Relaxed crystal structures

Ca3In2Cl8 (R-3m), relaxed in r2SCAN+rVV10:
{"group": "R-3m", "cell": {"a": 8.086, "c": 21.738}, "sites": [["Ca", "9e", 0.5, 0, 0], ["In", "6c", 0, 0, 0.1556], ["Cl", "6c", 0, 0, 0.401], ["Cl", "18h", 0.8234, 0.1766, 0.0692]]}
